Relaxed crystal structures

Li3CrSb2 (I-42d), relaxed in PBE:
{"group": "I-42d", "cell": {"a": 6.446, "c": 12.811}, "sites": [["Cr", "4a", 0, 0, 0], ["Li", "4b", 0, 0, 0.5], ["Li", "8c", 0, 0, 0.259], ["Sb", "8d", 0.2244, 0.25, 0.125]]}
